Relaxed structures from a DFT study of these cases:
- (2,4-dimethylpentadienyl)(ethylcyclopentadienyl)ruthenium adsorbed on a full inhibitor layer of trimethoxy(propyl)silane (bound by Si(nPr)(OMe)3 → SiC5H13O2* + CH3O*; 1.7 per nm²) on bare TiN(100)
- the reaction Ru(EtCp)(dmpd) → Ru(dmpd)* + EtCp* (Ru(EtCp)(dmpd) = (2,4-dimethylpentadienyl)(ethylcyclopentadienyl)ruthenium) at a full inhibitor layer of trimethoxy(propyl)silane (bound by Si(nPr)(OMe)3 → SiC5H13O2* + CH3O*; 1.7 per nm²) on bare TiN(100)
- the reaction [CH3O]* + Ru(EtCp)(dmpd) → dmpd* + [CH3O]Ru(EtCp) (Ru(EtCp)(dmpd) = (2,4-dimethylpentadienyl)(ethylcyclopentadienyl)ruthenium) at a full inhibitor layer of trimethoxy(propyl)silane (bound by Si(nPr)(OMe)3 → SiC5H13O2* + CH3O*; 1.7 per nm²) on bare TiN(100)
- the reaction Ru(EtCp)(dmpd) → Ru(EtCp)* + dmpd* (Ru(EtCp)(dmpd) = (2,4-dimethylpentadienyl)(ethylcyclopentadienyl)ruthenium) at a full inhibitor layer of trimethoxy(propyl)silane (bound by Si(nPr)(OMe)3 → SiC5H13O2* + CH3O*; 1.7 per nm²) on bare TiN(100)
- (2,4-dimethylpentadienyl)(ethylcyclopentadienyl)ruthenium adsorbed on a full inhibitor layer of trimethoxy(propyl)silane (bound by Si(nPr)(OMe)3 → SiC5H13O2* + CH3O*; 1.7 per nm²), less one molecule per cell, on bare TiN(100)
- the reaction [CH3O]* + Ru(EtCp)(dmpd) → dmpd* + [CH3O]Ru(EtCp) (Ru(EtCp)(dmpd) = (2,4-dimethylpentadienyl)(ethylcyclopentadienyl)ruthenium) at a full inhibitor layer of trimethoxy(propyl)silane (bound by Si(nPr)(OMe)3 → SiC5H13O2* + CH3O*; 1.7 per nm²), less one molecule per cell, on bare TiN(100)

They can include metastable forms and reference structures, such as a clean host or a free molecule. Learned potentials proposed many of the starting structures, and made any amorphous part.

A slab (C18H40N80O5Si2Ti80), relaxed in r2SCAN+rVV10 with the first 80 atoms held:
225
Lattice="13.3585 0 0 0 13.3585 0 0 0 27.5" pbc="T T F"
N 0 0 6
N 6.679 0 6
Ti 4.676 0.668 6
Ti 11.355 0.668 6
N 2.672 1.336 6
N 9.351 1.336 6
Ti 0.668 2.004 6
Ti 7.347 2.004 6
N 5.343 2.672 6
N 12.023 2.672 6
Ti 3.34 3.34 6
Ti 10.019 3.34 6
N 1.336 4.008 6
N 8.015 4.008 6
Ti 6.011 4.676 6
Ti 12.691 4.676 6
N 4.008 5.343 6
N 10.687 5.343 6
Ti 2.004 6.011 6
Ti 8.683 6.011 6
N 0 6.679 6
N 6.679 6.679 6
Ti 4.676 7.347 6
Ti 11.355 7.347 6
N 2.672 8.015 6
N 9.351 8.015 6
Ti 0.668 8.683 6
Ti 7.347 8.683 6
N 5.343 9.351 6
N 12.023 9.351 6
Ti 3.34 10.019 6
Ti 10.019 10.019 6
N 1.336 10.687 6
N 8.015 10.687 6
Ti 6.011 11.355 6
Ti 12.691 11.355 6
N 4.008 12.023 6
N 10.687 12.023 6
Ti 2.004 12.691 6
Ti 8.683 12.691 6
Ti 0 0 8.112
Ti 6.679 0 8.112
N 4.676 0.668 8.112
N 11.355 0.668 8.112
Ti 2.672 1.336 8.112
Ti 9.351 1.336 8.112
N 0.668 2.004 8.112
N 7.347 2.004 8.112
Ti 5.343 2.672 8.112
Ti 12.023 2.672 8.112
N 3.34 3.34 8.112
N 10.019 3.34 8.112
Ti 1.336 4.008 8.112
Ti 8.015 4.008 8.112
N 6.011 4.676 8.112
N 12.691 4.676 8.112
Ti 4.008 5.343 8.112
Ti 10.687 5.343 8.112
N 2.004 6.011 8.112
N 8.683 6.011 8.112
Ti 0 6.679 8.112
Ti 6.679 6.679 8.112
N 4.676 7.347 8.112
N 11.355 7.347 8.112
Ti 2.672 8.015 8.112
Ti 9.351 8.015 8.112
N 0.668 8.683 8.112
N 7.347 8.683 8.112
Ti 5.343 9.351 8.112
Ti 12.023 9.351 8.112
N 3.34 10.019 8.112
N 10.019 10.019 8.112
Ti 1.336 10.687 8.112
Ti 8.015 10.687 8.112
N 6.011 11.355 8.112
N 12.691 11.355 8.112
Ti 4.008 12.023 8.112
Ti 10.687 12.023 8.112
N 2.004 12.691 8.112
N 8.683 12.691 8.112
Ti 11.345 0.637 10.206
Ti 4.691 0.678 10.231
N 2.669 1.331 10.233
N 9.346 1.338 10.233
Ti 0.662 2.001 10.198
Ti 7.332 1.997 10.203
N 5.346 2.677 10.239
N 12.025 2.667 10.233
Ti 3.352 3.326 10.224
Ti 10.015 3.336 10.23
N 1.34 4.009 10.232
N 8.01 4 10.239
Ti 6.018 4.68 10.231
Ti 12.696 4.697 10.219
N 4.006 5.347 10.229
N 10.687 5.351 10.234
Ti 1.999 6.039 10.23
Ti 8.671 6.016 10.236
N 0.001 6.683 10.239
N 6.674 6.679 10.245
Ti 4.685 7.359 10.203
Ti 11.366 7.352 10.202
N 2.674 8.015 10.243
N 9.352 8.023 10.24
Ti 7.326 8.672 10.222
N 5.345 9.354 10.236
Ti 3.353 9.988 10.218
Ti 10.044 10.043 10.222
N 1.335 10.684 10.239
N 8.018 10.684 10.237
Ti 12.663 11.35 10.222
Ti 6.009 11.362 10.237
N 4.005 12.019 10.233
Ti 2.005 12.69 10.205
Ti 8.698 12.696 10.221
N 0 13.355 10.233
N 6.686 13.355 10.247
Ti 0.659 8.673 10.25
N 12.024 9.35 10.252
N 10.684 12.024 10.265
Ti 2.653 1.317 12.222
Ti 9.455 1.319 12.222
Ti 12.05 2.683 12.215
Ti 1.35 3.976 12.216
Ti 8.037 4.104 12.224
Ti 10.664 5.248 12.212
Ti 3.988 5.359 12.205
Ti 9.249 8.027 12.216
Ti 1.362 10.688 12.217
Ti 8.04 10.692 12.218
Ti 3.984 12.022 12.214
Ti 13.344 13.348 12.224
Ti 5.209 2.727 12.28
Ti 0.141 6.629 12.28
Ti 6.638 6.684 12.337
N 4.67 7.348 12.293
Ti 2.707 8.037 12.325
N 7.355 8.695 12.344
Ti 5.358 9.37 12.316
Ti 12.042 9.48 12.292
N 3.33 10.039 12.327
N 8.683 12.698 12.344
Ti 6.641 13.231 12.285
N 4.666 0.66 12.366
N 11.372 0.685 12.351
N 0.666 1.995 12.382
N 3.316 3.338 12.403
N 10.021 3.332 12.4
N 6 4.676 12.368
N 12.695 4.666 12.378
N 2.022 5.995 12.383
N 8.683 6.02 12.406
N 0.674 8.693 12.373
N 10.006 10.01 12.354
N 6.006 11.345 12.407
N 12.712 11.364 12.371
N 2.003 12.689 12.384
Ti 10.667 12.031 12.537
N 7.38 2.026 12.659
N 11.318 7.312 12.653
Si 7.049 1.903 14.311
Si 11.649 7.389 14.311
O 10.684 12.055 14.42
O 6.816 0.263 14.545
O 5.539 2.575 14.534
O 13.184 6.749 14.539
H 9.699 1.097 14.611
O 11.825 9.025 14.56
H 5.308 6.222 14.772
H 3.436 6.809 14.769
C 6.229 6.781 14.842
C 2.986 7.79 14.827
C 5.164 9.091 14.836
H 3.497 11.078 14.884
H 13.099 4.727 15.009
H 9.494 6.505 15.036
C 6.228 8.155 14.986
H 8.391 8.233 15.046
C 3.747 8.927 14.956
H 7.601 9.814 14.983
H 5.479 10.113 15.032
H 1.976 10.175 15.005
H 11.042 3.144 15.066
H 8.608 3.574 15.124
H 1.933 7.828 15.079
H 8.75 11.876 15.119
H 4.153 3.905 15.217
H 7.103 6.226 15.171
C 3.021 10.197 15.323
H 9.771 10.425 15.281
H 12.704 10.706 15.301
C 9.777 11.524 15.321
H 4.903 13.302 15.275
H 1.267 5.57 15.368
C 0.181 5.655 15.383
C 7.524 8.802 15.385
C 9.555 1.663 15.545
C 8.317 2.578 15.491
C 10.487 6.545 15.5
C 5.944 13.107 15.547
C 5.081 3.445 15.563
H 10.796 5.493 15.578
C 12.545 9.673 15.61
H 6.109 12.032 15.62
C 10.85 2.399 15.847
H 5.81 4.228 15.775
H 0.14 9.169 15.781
H 11.696 1.709 15.875
H 9.382 0.874 16.282
H 13.207 5.839 16.408
H 3.038 10.322 16.411
H 10.029 11.821 16.352
H 6.161 0.207 16.517
H 7.915 2.741 16.497
H 4.877 2.873 16.472
H 7.576 8.88 16.477
H 11.953 9.664 16.527
H 10.797 2.925 16.805
H 10.077 8.2 16.823
C 10.38 7.151 16.905
H 8.387 6.423 17.326
H 11.364 7.159 17.389
C 9.384 6.398 17.776
H 9.674 5.35 17.879
H 9.313 6.83 18.777

A molecule (C8H12ORu), relaxed in r2SCAN+rVV10:
22
C8H12ORu
C 1.748 1.013 -2.953
O 2.012 0.151 -1.882
H 0.873 1.637 -2.742
H 2.609 1.665 -3.131
H 1.557 0.435 -3.863
Ru 1.416 -0.61 -0.302
C -0.33 -1.601 0.312
C -0.396 -0.196 0.629
C -1.431 0.774 0.168
C -2.635 0.814 1.112
C 0.683 0.069 1.548
C 1.384 -1.151 1.792
C 0.763 -2.178 1.031
H -0.989 -2.123 -0.365
H -0.981 1.768 0.094
H -1.755 0.498 -0.839
H -3.382 1.527 0.762
H -2.33 1.107 2.118
H -3.107 -0.168 1.181
H 0.925 1.035 1.968
H 2.269 -1.263 2.399
H 1.096 -3.202 0.963
